Relaxed surfaces of CoAlSi (F-43m)

Miller indices refer to the conventional cell with roughly a = 5.5 Å. A slab's termination, or an adsorbate's site, needn't be the most stable one. Unless it was free, the lattice is the bulk crystal's, which may come from another functional.

A (111) slab (5 Al, 5 Co and 5 Si atoms), relaxed in r2SCAN with the first 5 atoms held:
15
Lattice="3.8567 0 0 -1.9284 3.34 0 0 0 28.1904" pbc="T T F"
Si 1.928 1.113 11.733
Al 0 2.227 13.308
Co 1.928 1.113 14.095
Si 0 0 14.882
Al 1.928 1.113 16.457
Al 1.928 1.113 7.165
Co 0 0 7.892
Si 0 2.227 8.554
Al 0 0 10.209
Co 0 2.227 10.939
Co 0 0 17.237
Si 0 2.227 18.02
Al 0 0 19.582
Co 0 2.227 20.399
Si 1.928 1.113 20.91

A (110) slab (8 Al, 8 Co and 8 Si atoms), relaxed in r2SCAN:
24
Lattice="3.8567 0 0 0 5.4542 0 0 0 27.5185" pbc="T T F"
Al 1.928 1.359 7.025
Co 0 5.376 6.995
Si 1.928 4.193 7.189
Si 0 1.318 8.885
Co 1.928 2.722 8.905
Al 0 4.101 8.971
Al 1.928 1.367 10.84
Co 0 0.014 10.881
Si 1.928 4.097 10.863
Si 0 1.362 12.806
Co 1.928 2.722 12.78
Al 0 4.093 12.799
Al 1.928 1.366 14.719
Si 1.928 4.089 14.713
Co 0 5.449 14.739
Co 1.928 2.741 16.637
Si 0 1.37 16.655
Al 0 4.094 16.678
Al 1.928 1.374 18.548
Si 1.928 4.045 18.634
Co 0 5.449 18.613
Si 0 1.466 20.329
Co 1.928 2.649 20.523
Al 0 4.086 20.494

A (331) slab (10 Al, 10 Co and 10 Si atoms), relaxed in r2SCAN with the first 12 atoms held:
30
Lattice="3.8567 0 0 1.9284 8.4055 0 0 0 25.9071" pbc="T T F"
Al 1.928 2.212 10.764
Co 3.857 0.885 11.077
Si 3.857 7.963 11.389
Al 3.857 5.309 12.015
Co 1.928 3.982 12.328
Si 3.857 2.654 12.641
Al 0 0 13.266
Co 3.857 7.078 13.579
Si 1.928 5.751 13.892
Al 1.928 3.097 14.518
Co 3.857 1.77 14.83
Si 1.928 0.442 15.143
Al 1.928 1.322 7.112
Co 1.928 8.318 7.319
Si 3.857 7.195 7.767
Al 3.857 4.373 8.273
Co 1.928 3.068 8.633
Si 3.857 1.724 8.84
Al 1.928 7.53 9.53
Co 3.857 6.18 9.793
Si 1.928 4.863 10.132
Al 3.857 6.197 15.746
Co 1.928 4.864 16.103
Si 3.857 3.509 16.433
Al 3.857 0.879 16.985
Co 3.857 7.936 17.391
Si 1.928 6.696 17.453
Al 1.928 4.009 18.262
Si 1.928 1.432 18.646
Co 3.857 2.602 18.585

A (210) slab (20 Al, 20 Co and 20 Si atoms), relaxed in r2SCAN with the first 20 atoms held:
60
Lattice="6.68 0 0 -2.2267 9.958 0 0 0 26.216" pbc="T T F"
Co 4.453 0.996 11.279
Co 0 5.975 11.279
Si 2.227 0.498 11.888
Al 3.34 2.987 11.888
Si 4.453 5.477 11.888
Al -1.113 7.966 11.888
Co 1.113 2.489 12.498
Co 3.34 7.468 12.498
Si 5.567 1.992 13.108
Al 0 4.481 13.108
Si 1.113 6.971 13.108
Al 2.227 9.46 13.108
Co 4.453 3.983 13.718
Co 0 8.962 13.718
Al 1.113 0.996 14.328
Si 2.227 3.485 14.328
Al 3.34 5.975 14.328
Si 4.453 8.464 14.328
Co 5.567 0.498 14.937
Co 1.113 5.477 14.937
Si 4.326 4.063 7.428
Co -1.166 6.062 7.688
Co 3.339 2.065 7.83
Al 5.285 0.449 7.884
Al 4.676 8.241 8.136
Co -0.588 2.717 8.219
Si 1.189 1.169 8.258
Al 1.605 3.72 8.253
Si 3.405 6.127 8.385
Co 2.36 8.116 8.797
Al 3.199 0.041 9.415
Si 0.078 7.403 9.352
Al -0.999 4.799 9.575
Si 4.388 2.447 9.657
Co 3.244 4.403 9.869
Co -1.223 9.509 9.948
Al 0.01 1.631 10.575
Al 2.234 6.527 10.641
Si 3.325 8.955 10.7
Si 1.216 4.087 10.878
Al 4.483 2.547 15.497
Si -1.089 4.936 15.543
Si 1.086 9.898 15.524
Al 0.071 7.495 15.595
Co 4.523 6.889 16.163
Co 2.31 1.947 16.273
Al 3.339 8.807 16.626
Si 0.07 1.459 16.74
Al 1.058 3.949 16.692
Si 2.2 6.45 16.772
Co 1.134 8.551 17.489
Co 5.496 3.23 17.632
Al 4.419 0.959 17.76
Si -1.145 8.062 17.821
Si 3.199 3.236 17.924
Al 4.551 5.409 17.938
Al 1.959 0.426 18.077
Co 4.235 9.901 18.437
Co 2.128 5.059 18.54
Si 0.154 4.256 19.015
